Relaxed structures: Ba0.5Pb0.5Zr0.25Hf0.75O3/SrZrO3 on BaSnO3(001)

Each layer is strained to the substrate's lattice, and an alloy is one ordered cell. In a superlattice, the layers' middles were held while the interfaces relaxed.

Bulk Ba0.5Pb0.5Zr0.25Hf0.75O3, strained in its (001) plane, started from a⁻a⁻c⁺ tilts (Ba0.5Pb0.5Zr0.25Hf0.75O3), relaxed in r2SCAN:
{"group": "P-1", "cell": {"a": 5.842, "b": 5.842, "c": 8.368, "alpha": 90.04, "beta": 90.08, "gamma": 90.0}, "sites": [["Ba", "2i", 0.4937, 0.9939, 0.2528], ["Hf", "1b", 0, 0, 0.5], ["Hf", "1e", 0.5, 0.5, 0], ["Hf", "1h", 0.5, 0.5, 0.5], ["O", "2i", 0.0208, 0.959, 0.7494], ["O", "2i", 0.2186, 0.7166, 0.0224], ["O", "2i", 0.2447, 0.7446, 0.4778], ["O", "2i", 0.2588, 0.2413, 0.5007], ["O", "2i", 0.2835, 0.2183, 0.9995], ["O", "2i", 0.4608, 0.5215, 0.7505], ["Pb", "2i", 0.0273, 0.5261, 0.7508], ["Zr", "1a", 0, 0, 0]]}

Bulk Ba0.5Pb0.5Zr0.25Hf0.75O3, strained in its (001) plane, started from a⁻a⁻c⁻ tilts (Ba0.5Pb0.5Zr0.25Hf0.75O3), relaxed in r2SCAN:
{"group": "P-1", "cell": {"a": 5.842, "b": 5.842, "c": 8.375, "alpha": 90.14, "beta": 90.19, "gamma": 90.0}, "sites": [["Ba", "2i", 0.0025, 0.5026, 0.2512], ["Hf", "1b", 0, 0, 0.5], ["Hf", "1e", 0.5, 0.5, 0], ["Hf", "1h", 0.5, 0.5, 0.5], ["O", "2i", 0.0351, 0.9823, 0.7487], ["O", "2i", 0.2211, 0.7192, 0.0146], ["O", "2i", 0.2214, 0.2787, 0.5001], ["O", "2i", 0.2773, 0.7772, 0.4819], ["O", "2i", 0.2804, 0.2214, 0.9994], ["O", "2i", 0.4831, 0.5344, 0.7498], ["Pb", "2i", 0.4747, 0.975, 0.7499], ["Zr", "1a", 0, 0, 0]]}

Bulk SrZrO3, strained in its (001) plane, started from a⁻a⁻c⁻ tilts (SrZrO3), relaxed in r2SCAN:
{"group": "C2/c", "cell": {"a": 10.048, "b": 5.842, "c": 5.842, "beta": 125.55}, "sites": [["O", "4e", 0, 0.1679, 0.75], ["O", "8f", 0.2051, 0.4998, 0.7049], ["Sr", "4e", 0, 0.2607, 0.25], ["Zr", "4c", 0.25, 0.25, 0]]}

A superlattice of the two layers (5 Ba, 8 Hf, 72 O, 6 Pb, 13 Sr and 16 Zr atoms), relaxed in r2SCAN:
120
Lattice="5.842 0 0 0 5.842 0 0.0337 -0.0172 49.609" pbc="T T T"
O 4.169 1.227 0.115
O 4.617 4.148 0.244
Ba 2.92 0.002 2.113
O 2.774 2.896 2.1
O 0.185 5.701 2.102
Pb 5.716 3.21 2.152
O 4.458 4.289 3.985
O 4.322 1.374 4.142
Hf 0.009 0.045 4.187
Hf 2.877 2.913 4.176
O 1.502 4.399 4.283
O 1.482 1.424 4.357
Ba 2.895 0.03 6.266
O 3.19 3.03 6.28
Pb 5.67 3.115 6.278
O 5.694 5.592 6.267
O 1.289 1.649 8.18
O 4.198 1.269 8.363
Hf 2.933 2.915 8.368
O 1.668 4.56 8.372
Zr 0.012 5.836 8.368
O 4.577 4.18 8.555
O 0.137 0.232 10.465
Pb 0.175 2.761 10.453
O 2.707 2.788 10.456
Ba 2.973 5.798 10.483
O 4.431 4.34 12.366
O 1.53 4.423 12.545
O 4.348 1.4 12.558
Hf 2.939 2.912 12.551
Hf 0.018 5.833 12.551
O 1.448 1.483 12.737
Ba 2.906 0.025 14.62
O 3.172 3.036 14.647
Pb 5.704 3.062 14.65
O 5.742 5.592 14.638
O 1.33 1.618 16.538
Hf 2.92 2.92 16.748
O 1.685 4.564 16.697
Zr 0.03 5.81 16.734
O 4.259 1.312 16.801
O 4.568 4.202 16.913
O 0.217 0.184 18.841
Pb 0.053 2.664 18.804
O 2.701 2.845 18.834
Ba 2.964 5.814 18.844
O 4.559 1.6 20.696
O 4.292 4.525 20.798
Hf 2.974 2.916 20.929
Hf 0.034 5.786 20.935
O 1.485 4.368 21.103
O 1.599 1.375 21.169
Sr 2.964 0.004 22.943
Pb 0.031 2.657 22.933
O 5.527 0.18 22.974
O 3.294 2.82 22.979
O 1.272 1.674 24.801
O 1.764 4.636 24.784
Zr 2.951 2.88 25.048
Zr 0.057 5.76 25.058
O 4.227 1.258 25.353
O 4.604 4.188 25.355
O 0.46 0.087 27.089
Sr 5.84 2.704 27.081
O 2.525 3.009 27.094
Sr 2.991 5.651 27.079
O 4.223 1.242 28.821
O 4.615 4.16 28.818
Zr 2.957 2.899 29.141
Zr 0.031 5.815 29.146
O 1.302 1.631 29.46
O 1.689 4.555 29.466
Sr 2.917 0.147 31.189
O 3.395 2.796 31.191
Sr 0.071 3.064 31.187
O 5.435 5.717 31.191
O 1.304 1.635 32.916
O 1.685 4.556 32.916
Zr 2.955 2.904 33.241
Zr 0.034 5.825 33.241
O 4.225 1.252 33.566
O 4.606 4.173 33.566
O 0.477 0.089 35.287
Sr 5.839 2.737 35.287
O 2.512 3.01 35.287
Sr 2.992 5.658 35.287
O 4.225 1.252 37.008
O 4.606 4.173 37.008
Zr 2.955 2.904 37.333
Zr 0.034 5.825 37.333
O 1.304 1.635 37.658
O 1.685 4.556 37.658
Sr 2.918 0.15 39.379
O 3.398 2.798 39.379
Sr 0.071 3.071 39.379
O 5.433 5.719 39.379
O 1.305 1.635 41.093
O 1.685 4.556 41.102
Zr 2.956 2.904 41.423
Zr 0.034 5.827 41.421
O 4.226 1.253 41.749
O 4.606 4.175 41.751
O 0.478 0.102 43.467
Sr 5.841 2.74 43.47
O 2.513 3.001 43.467
Sr 2.995 5.658 43.473
O 4.22 1.246 45.219
O 4.612 4.173 45.182
Zr 2.952 2.908 45.513
Zr 0.045 5.824 45.506
O 1.296 1.647 45.849
O 1.699 4.572 45.81
Sr 2.939 0.144 47.559
O 3.371 2.859 47.555
Sr 0.059 3.079 47.586
O 5.476 5.673 47.559
O 1.356 1.584 49.296
O 1.688 4.538 49.344
Zr 5.865 0.042 49.583
Zr 2.958 2.921 49.6
